Relaxed structures from a DFT study of these cases:
- the reaction O-[C3H9Si]* + HfCl4 → O-HfCl3* + [C3H9Si]Cl at a full inhibitor layer of (dimethylamino)trimethylsilane (bound by SiMe3(NMe2) + H* → SiC3H9* + C2H7N; 3.4 per nm²) on amorphous TiO2 with 4.1 OH per nm²
- the reaction O-H* + HfCl4 → O-HfCl3* + HCl at a full inhibitor layer of (dimethylamino)trimethylsilane (bound by SiMe3(NMe2) + H* → SiC3H9* + C2H7N; 3.4 per nm²), less one molecule per cell, on amorphous TiO2 with 4.1 OH per nm²
- HfCl4 adsorbed on a full inhibitor layer of (dimethylamino)trimethylsilane (bound by SiMe3(NMe2) + H* → SiC3H9* + C2H7N; 3.4 per nm²), less one molecule per cell, on amorphous TiO2 with 4.1 OH per nm²
- the reaction O-[C3H9Si]* + HfCl4 → O-HfCl3* + [C3H9Si]Cl at a full inhibitor layer of (dimethylamino)trimethylsilane (bound by SiMe3(NMe2) + H* → SiC3H9* + C2H7N; 3.4 per nm²), less one molecule per cell, on amorphous TiO2 with 4.1 OH per nm²
- HfCl4 adsorbed on a full inhibitor layer of (dimethylamino)trimethylsilane (bound by SiMe3(NMe2) + H* → SiC3H9* + C2H7N; 3.4 per nm²) on amorphous TiO2 with 4.1 OH per nm²

They can include metastable forms and reference structures, such as a clean host or a free molecule. Learned potentials proposed many of the starting structures, and made any amorphous part.

A slab (C15H46O75Si5Ti36), relaxed in r2SCAN+rVV10 with the first 47 atoms held:
177
Lattice="13 0 0 -6.5 11.2583 0 0 0 30" pbc="T T F"
O 7.145 3.862 6
O -3.152 5.491 6.403
O 4.19 3.112 6.476
O 3.922 0.177 6.751
Ti 8.773 4.061 6.781
O -2.293 8.465 6.923
O 9.6 2.466 7.042
Ti 5.65 3.967 7.07
Ti -2.344 6.75 7.475
Ti 3.905 1.723 7.724
O 5.365 5.664 7.66
Ti -2.189 10.043 7.885
O -0.652 6.258 7.987
Ti 9.406 1.253 8.396
O 8.118 4.448 8.43
O 4.618 8.38 8.356
O 4.009 11.092 8.418
O 5.609 2.754 8.466
O 7.615 0.843 8.588
O 2.293 1.978 8.579
O -0.467 9.516 8.633
O -3.709 9.711 8.83
Ti 5.281 6.845 9.042
O 4.681 0.531 9.054
O -3.212 6.684 9.059
O 7.301 7.459 9.077
O 1.489 4.777 9.332
O 6.505 10.214 9.357
Ti 4.756 9.804 9.48
Ti 6.247 1.338 9.596
Ti 8.244 5.801 9.605
Ti 0.101 5.889 9.558
Ti -5.105 9.102 9.731
O 9.809 2.031 9.945
O 3.756 6.204 9.909
Ti 1.299 1.832 10.098
Ti 0.307 9.35 10.187
O 2.165 9.78 10.227
O -0.526 1.768 10.281
O 6.402 5.481 10.282
O 0.693 7.411 10.531
Ti 2.87 4.807 10.566
O -1.097 5.112 10.661
O 4.293 3.589 10.766
O 5.373 8.192 10.752
O -0.17 11.157 10.923
O 1.778 0.325 10.963
O 6.779 2.583 11.072
Ti 10.977 1.404 11.201
O 8.9 5.042 11.152
O 1.815 3.07 11.346
O -1.379 8.966 11.251
O 4.438 10.673 11.292
Ti 5.802 4.253 11.449
O -4.34 8.815 11.427
Ti -2.455 4.944 11.835
Ti 2.685 10.113 11.954
O 8.876 0.713 12.061
O 10.751 3.062 12.099
O 1.927 5.518 12.084
Ti 1.487 7.284 12.306
Ti 5.069 7.483 12.337
Ti -2.77 8.586 12.337
O 4.635 5.583 12.437
O 3.114 8.077 12.366
O 0.933 9.362 12.439
O -2.44 6.758 12.546
Ti 7.569 1.822 12.627
Ti -0.699 10.484 12.652
O -2.667 10.668 12.725
Ti -4.376 11.25 12.699
O 6.8 6.951 12.952
O 11.837 1.166 13.11
Ti 1.793 3.29 13.2
O 6.25 3.906 13.342
O 6.417 0.703 13.506
O -5.676 10.241 13.516
O 2.026 1.545 13.599
O 5.372 8.834 13.588
O 8.508 2.795 13.811
O -2.269 4.724 13.792
Ti -1.533 2.972 13.891
O 0.19 3.63 13.929
O 0.513 6.929 13.917
O -1.259 9.114 13.895
O 3.441 10.437 13.93
Ti 5.376 10.745 13.881
H 0.234 6.005 14.026
Ti 7.277 8.289 14.03
O -3.83 8.137 14.072
O 3.212 3.915 14.164
Ti 4.724 4.842 14.203
Ti -2.984 6.411 14.424
Ti 7.6 3.972 14.933
O 8.471 5.531 15.001
O 4.4 6.416 15.034
Ti -0.495 8.316 15.294
O 1.255 9.001 15.41
H 4.435 1.456 15.52
O 10.862 2.435 15.493
O -1.67 6.818 15.53
Ti 2.73 9.966 15.574
O 5.759 11.064 15.577
O 6.754 7.961 15.746
H -3.987 10.98 15.659
O 5.796 4.173 15.772
H 1.001 2.363 16.1
H 5.998 1.086 16.259
Ti 5.075 7.537 16.311
C 5.012 1.518 16.448
O 8.16 3.092 16.425
O 3.96 8.942 16.421
O 8.992 0.254 16.497
H -4.523 9.499 16.477
C -4.502 10.587 16.537
H 2.737 3.815 16.563
Ti 9.548 1.974 16.672
Si 0.334 0.106 16.833
O -1.063 9.16 16.787
C 0.571 1.935 17.007
Si 5.12 3.273 17.046
H 4.514 0.881 17.183
H -0.355 2.462 17.23
C 3.435 3.988 17.38
H -3.878 10.845 17.398
H 3.496 5.061 17.564
H 1.274 2.114 17.824
H -2.565 5.358 17.93
O 5.078 6.862 17.985
H 1.175 7.477 18.121
H -0.33 6.548 18.224
O 10.174 2.266 18.33
H 3.021 3.526 18.28
H 5.992 9.583 18.332
Si -0.781 8.983 18.406
C 6.076 10.67 18.379
H 7.056 2.813 18.534
H 8.781 5.044 18.453
H 1.109 10.592 18.47
C 6.143 3.402 18.597
C 0.208 7.408 18.631
H 5.08 11.08 18.557
H 6.413 4.438 18.81
C 9.82 5.073 18.79
H -3.08 8.149 18.765
H 3.422 9.074 18.901
H 6.104 0.111 18.95
C 0.185 10.448 19.035
H -0.219 3.885 19.188
H -6.296 10.916 19.241
C -2.427 8.859 19.277
H -2.935 9.826 19.297
H 5.553 3.027 19.439
Si 10.357 3.435 19.497
H -3.089 5.866 19.537
Si 4.798 7.122 19.607
H 0.41 7.204 19.686
H 2.853 5.61 19.907
C 3.755 8.66 19.855
C -0.847 3.504 19.995
H 7.069 8.057 19.961
H 0.451 10.314 20.087
H 4.356 4.737 20.234
H -0.475 2.515 20.273
C 3.85 5.695 20.344
H 7.032 6.334 20.338
H -2.306 8.527 20.312
C 6.47 7.268 20.422
H 2.866 8.422 20.443
H 4.303 9.447 20.376
H 8.248 2.918 20.69
H -0.718 4.165 20.857
C 9.307 2.945 20.955
H 9.587 1.952 21.316
H 3.724 5.887 21.414
H 6.368 7.503 21.485
H 9.428 3.649 21.782

A slab (C15Cl4H46HfO75Si5Ti36), relaxed in r2SCAN+rVV10 with the first 47 atoms held:
182
Lattice="13 0 0 -6.5 11.2583 0 0 0 30" pbc="T T F"
O 7.145 3.862 6
O -3.152 5.491 6.403
O 4.19 3.112 6.476
O 3.922 0.177 6.751
Ti 8.773 4.061 6.781
O -2.293 8.465 6.923
O 9.6 2.466 7.042
Ti 5.65 3.967 7.07
Ti -2.344 6.75 7.475
Ti 3.905 1.723 7.724
O 5.365 5.664 7.66
Ti -2.189 10.043 7.885
O -0.652 6.258 7.987
Ti 9.406 1.253 8.396
O 8.118 4.448 8.43
O 4.618 8.38 8.356
O 4.009 11.092 8.418
O 5.609 2.754 8.466
O 7.615 0.843 8.588
O 2.293 1.978 8.579
O -0.467 9.516 8.633
O -3.709 9.711 8.83
Ti 5.281 6.845 9.042
O 4.681 0.531 9.054
O -3.212 6.684 9.059
O 7.301 7.459 9.077
O 1.489 4.777 9.332
O 6.505 10.214 9.357
Ti 4.756 9.804 9.48
Ti 6.247 1.338 9.596
Ti 8.244 5.801 9.605
Ti 0.101 5.889 9.558
Ti -5.105 9.102 9.731
O 9.809 2.031 9.945
O 3.756 6.204 9.909
Ti 1.299 1.832 10.098
Ti 0.307 9.35 10.187
O 2.165 9.78 10.227
O -0.526 1.768 10.281
O 6.402 5.481 10.282
O 0.693 7.411 10.531
Ti 2.87 4.807 10.566
O -1.097 5.112 10.661
O 4.293 3.589 10.766
O 5.373 8.192 10.752
O -0.17 11.157 10.923
O 1.778 0.325 10.963
O 6.774 2.589 11.069
Ti 10.981 1.418 11.204
O 8.921 5.056 11.153
O 1.809 3.079 11.335
O -1.349 8.955 11.321
O 4.447 10.679 11.286
O -4.338 8.756 11.406
Ti 5.796 4.256 11.457
Ti -2.443 4.938 11.852
Ti 2.703 10.126 11.948
O 8.889 0.708 12.06
O 10.739 3.067 12.121
O 1.91 5.52 12.091
Ti 1.499 7.296 12.278
Ti 5.071 7.489 12.332
O 3.124 8.071 12.349
Ti -2.812 8.566 12.338
O 4.611 5.604 12.417
O 0.959 9.346 12.455
Ti 7.552 1.796 12.608
O -2.439 6.747 12.579
Ti 2.156 0.019 12.708
Ti -0.68 10.417 12.706
O -2.666 10.574 12.795
O 6.788 6.937 12.967
O 11.885 1.183 13.077
Ti 1.788 3.326 13.192
O 6.19 3.913 13.346
O 6.408 0.681 13.503
O 5.403 8.862 13.544
O -5.645 10.255 13.477
O 2.091 1.577 13.586
O 8.456 2.821 13.757
O -2.26 4.734 13.841
Ti 5.421 10.771 13.844
Ti -1.526 2.966 13.918
O 0.2 3.619 13.947
O 0.514 6.989 13.921
O 3.488 10.428 13.908
O -3.843 8.134 14.039
Ti 7.253 8.291 14.029
O -1.114 9.123 14.084
O 3.162 4.014 14.165
Ti 4.695 4.913 14.198
H 0.548 6.078 14.258
Ti -3.059 6.391 14.419
Ti 7.541 3.946 14.928
O 8.41 5.529 14.942
O 4.411 6.484 15.051
H 3.809 1.927 15.387
Ti -0.255 8.242 15.378
O 10.885 2.332 15.465
O 1.227 9.245 15.525
O 5.81 11.054 15.54
Ti 2.856 10.032 15.59
H -3.888 11.069 15.562
H 5.411 1.273 15.726
O -1.874 6.98 15.651
O 6.745 7.973 15.741
O 5.755 4.246 15.756
H 0.974 2.413 16.122
C 4.543 1.753 16.178
H -4.467 9.51 16.2
O 9.154 0.334 16.399
O 8.1 3.018 16.377
Ti 5.109 7.529 16.402
C -4.42 10.582 16.378
H 2.622 4.156 16.503
O 4 8.947 16.478
Si 0.426 0.081 16.772
Ti 9.593 2.057 16.764
Cl 0.698 6.268 16.779
H 6.814 0.223 16.919
H 4.099 1.051 16.881
C 0.63 1.906 17.025
Si 4.933 3.384 16.974
C 3.323 4.234 17.33
O -0.871 8.681 17.278
H -3.805 10.702 17.277
H -0.277 2.404 17.366
Cl -2.34 4.523 17.374
H 3.438 5.285 17.583
Hf -1.682 6.785 17.74
H 1.395 2.051 17.793
C 6.598 0.113 17.978
O 5.216 6.883 18.082
H 5.749 0.743 18.23
H 2.857 3.753 18.194
Cl -3.834 7.596 18.25
H 6.276 9.461 18.239
H 2.114 8.856 18.296
C 6.256 10.55 18.305
H 6.872 2.777 18.422
H 7.467 0.487 18.527
O 9.961 1.892 18.51
C 5.992 3.407 18.497
Si -0.219 9.638 18.531
H 5.232 10.867 18.51
H 6.331 4.435 18.644
C 1.379 8.894 19.104
H -6.122 10.828 19.161
H 5.415 3.109 19.376
H 1.274 7.889 19.509
H -2.423 10.184 19.499
H 4.014 9.19 19.579
H -0.61 3.39 19.744
H 2.68 5.989 19.724
Si 5.006 6.913 19.747
Cl -0.864 6.321 19.923
H 1.784 9.537 19.89
C -1.49 9.771 19.89
H 9.391 4.597 19.993
H -0.372 1.673 20.11
Si 10.224 2.25 20.113
H 3.853 4.724 20.095
C 3.614 5.776 20.247
H 7.419 7.024 20.296
C 4.583 8.635 20.322
C -0.958 2.559 20.361
H -1.72 8.846 20.414
H 8.129 3.471 20.51
H 6.845 5.37 20.485
C 9.19 3.716 20.603
C 6.572 6.415 20.616
H 5.479 9.208 20.562
H -1.096 10.485 20.621
H 3.71 11.126 20.829
H 8.596 0.582 20.933
C 9.66 0.77 21.097
H 3.973 8.569 21.227
H 3.434 5.923 21.316
H -0.754 2.815 21.404
H 9.378 3.982 21.647
H 6.427 6.586 21.688
H 9.803 0.942 22.168

A slab (C15Cl4H46HfO75Si5Ti36), relaxed in r2SCAN+rVV10 with the first 47 atoms held:
182
Lattice="13 0 0 -6.5 11.2583 0 0 0 30" pbc="T T F"
O 7.145 3.862 6
O -3.152 5.491 6.403
O 4.19 3.112 6.476
O 3.922 0.177 6.751
Ti 8.773 4.061 6.781
O -2.293 8.465 6.923
O 9.6 2.466 7.042
Ti 5.65 3.967 7.07
Ti -2.344 6.75 7.475
Ti 3.905 1.723 7.724
O 5.365 5.664 7.66
Ti -2.189 10.043 7.885
O -0.652 6.258 7.987
Ti 9.406 1.253 8.396
O 8.118 4.448 8.43
O 4.618 8.38 8.356
O 4.009 11.092 8.418
O 5.609 2.754 8.466
O 7.615 0.843 8.588
O 2.293 1.978 8.579
O -0.467 9.516 8.633
O -3.709 9.711 8.83
Ti 5.281 6.845 9.042
O 4.681 0.531 9.054
O -3.212 6.684 9.059
O 7.301 7.459 9.077
O 1.489 4.777 9.332
O 6.505 10.214 9.357
Ti 4.756 9.804 9.48
Ti 6.247 1.338 9.596
Ti 8.244 5.801 9.605
Ti 0.101 5.889 9.558
Ti -5.105 9.102 9.731
O 9.809 2.031 9.945
O 3.756 6.204 9.909
Ti 1.299 1.832 10.098
Ti 0.307 9.35 10.187
O 2.165 9.78 10.227
O -0.526 1.768 10.281
O 6.402 5.481 10.282
O 0.693 7.411 10.531
Ti 2.87 4.807 10.566
O -1.097 5.112 10.661
O 4.293 3.589 10.766
O 5.373 8.192 10.752
O -0.17 11.157 10.923
O 1.778 0.325 10.963
O 6.786 2.582 11.062
O 8.902 5.024 11.144
Ti 10.977 1.425 11.21
O 1.807 3.077 11.342
O -1.383 8.967 11.251
O 4.436 10.693 11.29
Ti 5.811 4.242 11.44
O -4.338 8.849 11.433
Ti -2.456 4.929 11.831
Ti 2.687 10.138 11.946
O 8.846 0.722 12.059
O 10.741 3.063 12.126
O 1.935 5.528 12.091
Ti 1.504 7.297 12.284
Ti 5.066 7.483 12.337
Ti -2.769 8.591 12.348
O 4.656 5.571 12.437
O 3.123 8.092 12.353
O 0.938 9.351 12.424
O -2.487 6.751 12.536
Ti 7.538 1.83 12.647
Ti -0.692 10.447 12.668
O -2.664 10.65 12.75
Ti -4.375 11.224 12.692
O 6.796 6.973 12.95
O 11.839 1.19 13.143
Ti 1.784 3.277 13.197
O 6.273 3.863 13.321
O 6.38 0.709 13.488
O -5.687 10.241 13.53
O 2.016 1.53 13.571
O 5.353 8.846 13.582
O -2.301 4.729 13.801
O 8.505 2.727 13.888
Ti -1.529 2.991 13.947
O 0.192 3.631 13.949
O 0.545 7.017 13.927
O -1.249 9.054 13.896
O 3.464 10.496 13.92
Ti 5.398 10.764 13.887
O 3.225 3.891 14.13
O -3.86 8.14 14.074
Ti 7.235 8.291 14.063
Ti 4.742 4.801 14.189
H 0.575 6.117 14.286
Ti -3.086 6.396 14.377
O 8.375 5.559 14.897
Ti 7.61 3.932 14.964
O 4.399 6.381 14.999
Ti -0.271 8.423 15.304
O 1.119 9.567 15.304
H 2.438 0.141 15.574
H 4.779 1.217 15.572
O 10.952 2.548 15.606
O -1.857 6.75 15.645
Ti 2.78 10.17 15.588
O 5.721 11.048 15.608
O 5.801 4.078 15.753
O 6.669 7.97 15.764
H -4.33 9.727 16.129
H 6.363 1.059 16.334
Ti 4.972 7.53 16.292
O 3.817 8.919 16.376
C -4.46 10.779 16.379
O 9.151 0.442 16.527
C 5.33 1.373 16.504
H 0.583 2.486 16.486
H 2.797 3.161 16.458
O 8.262 3.226 16.507
O -1.107 8.875 16.846
Si 0.319 0.033 16.863
Ti 9.663 2.141 16.851
Cl 0.911 6.799 16.877
Si 5.192 3.148 17.041
H 4.902 0.697 17.248
C 3.406 3.61 17.241
H 3.241 4.689 17.22
C 0.362 1.826 17.326
H -3.833 10.972 17.254
Hf -1.625 7.112 17.589
H -0.563 2.171 17.781
O 4.914 6.763 17.92
H 0.284 10.356 17.942
H 1.152 1.959 18.071
H 3.036 3.245 18.201
H 6.249 9.246 18.18
Cl -1.346 4.846 18.308
Cl -3.855 7.483 18.28
C 6.229 10.326 18.337
O 10.051 2.166 18.606
H 7.122 3.016 18.601
C 6.144 3.494 18.604
H 5.217 10.632 18.61
H 6.299 4.566 18.735
H -2.708 10.208 18.81
H 6.977 0.546 18.933
C 0.534 10.712 18.943
H 2.406 8.246 18.986
H 1.559 10.431 19.179
H 6.885 10.539 19.187
H 3.757 9.343 19.284
H 5.579 3.126 19.466
H 2.49 5.377 19.487
Si 4.412 6.943 19.499
C 3.283 8.42 19.615
C -2.425 10.509 19.82
H 3.964 0.337 19.899
H 3.949 4.539 20.039
Cl -0.613 7.88 19.97
C 3.406 5.482 20.072
Si 10.215 2.373 20.243
H -0.404 3.129 20.24
Si -0.67 10.035 20.163
H 9.71 4.816 20.253
H 6.521 8.008 20.259
H -0.533 1.375 20.426
H 6.593 6.262 20.467
H -3.118 10.038 20.519
H 8.28 3.848 20.624
C 5.938 7.133 20.552
H 2.94 8.556 20.645
C -0.979 2.332 20.71
C 9.357 3.934 20.788
H 3.258 11.234 20.758
H 8.302 0.958 20.95
C 9.381 0.94 21.105
H 3.115 5.663 21.111
H 5.666 7.245 21.605
H -0.883 2.431 21.795
H 9.516 4.091 21.858
C -0.205 10.262 21.945
H 0.82 9.942 22.135
H 6.222 0.06 22.216
H 9.563 1.002 22.182
H -0.875 9.7 22.598

A slab (C12Cl3H37HfO75Si4Ti36), relaxed in r2SCAN+rVV10 with the first 47 atoms held:
168
Lattice="13 0 0 -6.5 11.2583 0 0 0 30" pbc="T T F"
O 7.145 3.862 6
O -3.152 5.491 6.403
O 4.19 3.112 6.476
O 3.922 0.177 6.751
Ti 8.773 4.061 6.781
O -2.293 8.465 6.923
O 9.6 2.466 7.042
Ti 5.65 3.967 7.07
Ti -2.344 6.75 7.475
Ti 3.905 1.723 7.724
O 5.365 5.664 7.66
Ti -2.189 10.043 7.885
O -0.652 6.258 7.987
Ti 9.406 1.253 8.396
O 8.118 4.448 8.43
O 4.618 8.38 8.356
O 4.009 11.092 8.418
O 5.609 2.754 8.466
O 7.615 0.843 8.588
O 2.293 1.978 8.579
O -0.467 9.516 8.633
O -3.709 9.711 8.83
Ti 5.281 6.845 9.042
O 4.681 0.531 9.054
O -3.212 6.684 9.059
O 7.301 7.459 9.077
O 1.489 4.777 9.332
O 6.505 10.214 9.357
Ti 4.756 9.804 9.48
Ti 6.247 1.338 9.596
Ti 8.244 5.801 9.605
Ti 0.101 5.889 9.558
Ti -5.105 9.102 9.731
O 9.809 2.031 9.945
O 3.756 6.204 9.909
Ti 1.299 1.832 10.098
Ti 0.307 9.35 10.187
O 2.165 9.78 10.227
O -0.526 1.768 10.281
O 6.402 5.481 10.282
O 0.693 7.411 10.531
Ti 2.87 4.807 10.566
O -1.097 5.112 10.661
O 4.293 3.589 10.766
O 5.373 8.192 10.752
O -0.17 11.157 10.923
O 1.778 0.325 10.963
O 6.787 2.583 11.054
Ti 10.98 1.422 11.206
O 8.906 5.046 11.153
O 1.814 3.074 11.343
O -1.376 8.963 11.27
O 4.43 10.69 11.289
Ti 5.809 4.245 11.442
O -4.336 8.808 11.422
Ti -2.452 4.942 11.84
Ti 2.681 10.146 11.95
O 8.836 0.72 12.051
O 10.745 3.069 12.113
O 1.932 5.527 12.089
Ti 1.506 7.296 12.297
Ti 5.08 7.479 12.339
Ti -2.785 8.595 12.344
O 4.664 5.571 12.442
O 3.116 8.08 12.357
O 0.927 9.35 12.433
Ti 7.537 1.844 12.645
O -2.44 6.763 12.56
Ti 2.126 0.001 12.702
Ti -0.7 10.477 12.652
O -2.668 10.659 12.73
O 6.81 6.973 12.932
O 11.868 1.189 13.114
Ti 1.802 3.294 13.198
O 6.28 3.854 13.313
O 6.38 0.715 13.495
O -5.664 10.237 13.509
O 2.018 1.548 13.603
O 5.37 8.846 13.577
O -2.266 4.735 13.801
O 8.524 2.731 13.86
Ti -1.503 2.992 13.911
O 0.21 3.673 13.927
O -1.265 9.124 13.946
O 3.471 10.501 13.916
Ti 5.406 10.763 13.878
O 0.58 6.927 13.987
Ti 7.261 8.289 14.047
O 3.238 3.899 14.139
H 0.35 5.995 14.14
O -3.83 8.147 14.074
Ti 4.757 4.805 14.203
Ti -3.02 6.415 14.406
O 8.414 5.554 14.836
Ti 7.632 3.949 14.939
O 4.409 6.386 15.006
Ti -0.321 8.316 15.22
O 1.233 9.268 15.273
O 10.954 2.496 15.537
O -1.698 6.798 15.576
Ti 2.776 10.112 15.577
O 5.78 11.055 15.577
O 5.833 4.108 15.748
O 6.713 7.953 15.742
H -3.948 11.13 15.686
H 4.829 1.202 15.787
H 0.788 2.406 16.255
Ti 5.019 7.532 16.294
O 3.911 8.949 16.348
H -4.442 9.542 16.326
O 9.096 0.382 16.53
H 6.437 1.118 16.518
O 8.283 3.227 16.468
H 2.87 3.285 16.502
C -4.456 10.617 16.506
C 5.405 1.436 16.687
Ti 9.657 2.094 16.764
Si 0.35 0.048 16.859
O -0.793 8.665 16.952
Si 5.263 3.243 17.109
C 0.498 1.866 17.158
C 3.48 3.717 17.292
H 3.335 4.799 17.285
H -3.856 10.792 17.406
H 5.008 0.822 17.501
H -0.419 2.316 17.533
Cl -0.031 5.326 17.687
Hf -1.599 7.102 17.743
Cl 9.048 6.793 17.755
H 1.276 2.033 17.907
O 4.9 6.836 17.942
H 3.1 3.35 18.248
H 6.111 9.379 18.241
C 6.114 10.465 18.343
O 10.258 2.323 18.425
H 5.09 10.803 18.515
H 7.22 3.235 18.625
C 6.235 3.697 18.625
H 6.368 4.778 18.702
H 2.19 8.227 18.748
H 3.45 9.431 19.025
H 6.705 10.704 19.232
C 3.03 8.496 19.395
H 5.695 3.355 19.512
H 2.463 5.389 19.5
Si 4.265 7.103 19.474
H -0.279 3.485 19.939
Cl -1.353 7.708 20.015
H -0.19 1.731 20.147
Si 10.452 2.501 20.072
H 3.972 4.709 20.135
H 9.922 4.927 20.082
C 3.351 5.604 20.095
H 6.251 8.355 20.316
C -0.73 2.631 20.447
H 2.618 8.681 20.391
H 8.49 3.973 20.465
H 10.282 0.088 20.616
H 8.683 0.833 20.573
C 9.569 4.043 20.618
H 6.41 6.623 20.594
C 5.703 7.457 20.602
C 9.721 0.988 20.878
H 3.015 5.822 21.113
H -0.583 2.764 21.523
H 5.357 7.588 21.631
H 9.746 4.218 21.683
H 9.738 1.082 21.967

A slab (C12Cl4H38HfO75Si4Ti36), relaxed in r2SCAN+rVV10 with the first 47 atoms held:
170
Lattice="13 0 0 -6.5 11.2583 0 0 0 30" pbc="T T F"
O 7.145 3.862 6
O -3.152 5.491 6.403
O 4.19 3.112 6.476
O 3.922 0.177 6.751
Ti 8.773 4.061 6.781
O -2.293 8.465 6.923
O 9.6 2.466 7.042
Ti 5.65 3.967 7.07
Ti -2.344 6.75 7.475
Ti 3.905 1.723 7.724
O 5.365 5.664 7.66
Ti -2.189 10.043 7.885
O -0.652 6.258 7.987
Ti 9.406 1.253 8.396
O 8.118 4.448 8.43
O 4.618 8.38 8.356
O 4.009 11.092 8.418
O 5.609 2.754 8.466
O 7.615 0.843 8.588
O 2.293 1.978 8.579
O -0.467 9.516 8.633
O -3.709 9.711 8.83
Ti 5.281 6.845 9.042
O 4.681 0.531 9.054
O -3.212 6.684 9.059
O 7.301 7.459 9.077
O 1.489 4.777 9.332
O 6.505 10.214 9.357
Ti 4.756 9.804 9.48
Ti 6.247 1.338 9.596
Ti 8.244 5.801 9.605
Ti 0.101 5.889 9.558
Ti -5.105 9.102 9.731
O 9.809 2.031 9.945
O 3.756 6.204 9.909
Ti 1.299 1.832 10.098
Ti 0.307 9.35 10.187
O 2.165 9.78 10.227
O -0.526 1.768 10.281
O 6.402 5.481 10.282
O 0.693 7.411 10.531
Ti 2.87 4.807 10.566
O -1.097 5.112 10.661
O 4.293 3.589 10.766
O 5.373 8.192 10.752
O -0.17 11.157 10.923
O 1.778 0.325 10.963
O 6.811 2.571 11.066
O 8.886 5.009 11.138
Ti 10.969 1.416 11.213
O -1.373 8.969 11.223
O 1.816 3.073 11.339
O 4.438 10.67 11.318
Ti 5.831 4.215 11.405
O -4.333 8.944 11.456
Ti -2.464 4.932 11.819
Ti 2.672 10.135 11.953
O 8.867 0.736 12.087
O 10.756 3.058 12.102
O 1.969 5.546 12.075
Ti 1.503 7.298 12.284
Ti 5.033 7.464 12.335
Ti -2.719 8.607 12.338
O 4.691 5.582 12.406
O 3.14 8.119 12.359
O 0.933 9.354 12.405
O -2.493 6.763 12.488
Ti -4.408 11.104 12.641
Ti 7.564 1.852 12.681
Ti -0.67 10.456 12.702
O -2.654 10.687 12.72
O 6.816 7.079 12.841
O 11.779 1.162 13.179
Ti 1.788 3.18 13.192
O 6.288 3.869 13.292
O -5.84 10.157 13.425
O 6.398 0.731 13.507
O 1.906 1.427 13.511
O -2.289 4.731 13.764
O 8.524 2.769 13.923
Ti -1.513 3.001 13.92
O 0.211 3.629 13.919
O 0.509 7.004 13.852
O 5.226 8.697 13.901
O -1.297 9.048 13.858
Ti 5.304 10.751 13.945
Ti 7.326 8.296 14.02
O 3.399 10.447 13.994
O 3.281 3.765 14.073
Ti 4.752 4.734 14.143
H 0.432 6.078 14.133
O -3.824 8.19 14.071
Ti -2.978 6.429 14.367
O 8.394 5.638 14.846
O 4.364 6.366 14.878
Ti 7.645 4.033 14.954
O 0.949 9.541 15.169
H 2.529 0.477 15.425
Ti -0.49 8.308 15.383
O -1.69 6.789 15.473
O 10.992 2.611 15.586
Ti 2.483 10.226 15.617
O 5.777 11.033 15.624
O 5.812 4.153 15.713
Ti 4.974 7.813 15.72
O 6.769 7.9 15.743
H -4.151 9.995 15.724
C -4.312 10.989 16.142
O 8.894 0.661 16.21
H 5.211 1.192 16.244
O 3.639 8.961 16.449
H 0.586 2.584 16.465
H 2.951 3.011 16.563
O 8.293 3.466 16.55
Ti 9.604 2.226 16.719
Cl 1.252 6.882 16.724
Si 0.477 0.102 16.786
O -1.255 8.981 16.848
H 3.117 4.72 16.97
H -3.642 11.057 17.004
C 5.636 1.65 17.143
H 6.694 1.392 17.175
Si 5.281 3.469 17.181
C 3.446 3.713 17.235
H -4.261 8.273 17.163
C 0.413 1.886 17.285
H -3.509 6.725 17.556
O 4.703 7.086 17.564
H -0.536 2.14 17.755
C -3.659 7.75 17.905
H 5.157 1.174 18.002
H 1.201 2.041 18.027
H 5.185 6.38 18.01
H 6.615 9.236 18.036
H 3.084 3.524 18.248
H 6.817 5.156 18.205
C 6.586 10.305 18.248
Hf 2.979 8.009 18.311
Si -2.019 8.561 18.277
Cl 1.464 9.905 18.279
O 10.145 2.135 18.413
C 6.139 4.381 18.576
H 5.598 10.551 18.636
H -0.779 6.446 18.724
H -4.246 7.698 18.828
H -2.897 10.847 18.884
H -5.693 10.5 19.048
H 6.766 3.694 19.149
H 5.423 4.815 19.282
C -1.027 7.351 19.281
C -2.239 10.095 19.319
H -1.27 10.559 19.517
Cl 2.465 6.139 19.677
H -0.1 7.776 19.665
H 8.95 4.573 19.849
H -2.296 4.749 19.916
Si 10.075 2.37 20.062
H -1.635 7.061 20.144
Cl 4.111 9.028 20.119
H 7.709 1.635 20.206
C 9.856 4.2 20.332
H -2.668 9.804 20.283
H -0.47 2.332 20.384
H 8.815 0.32 20.604
H 11.833 0.716 20.595
C 8.639 1.391 20.725
C 11.68 1.78 20.791
H 9.793 4.442 21.396
H 8.491 1.592 21.789
H 11.681 1.92 21.874
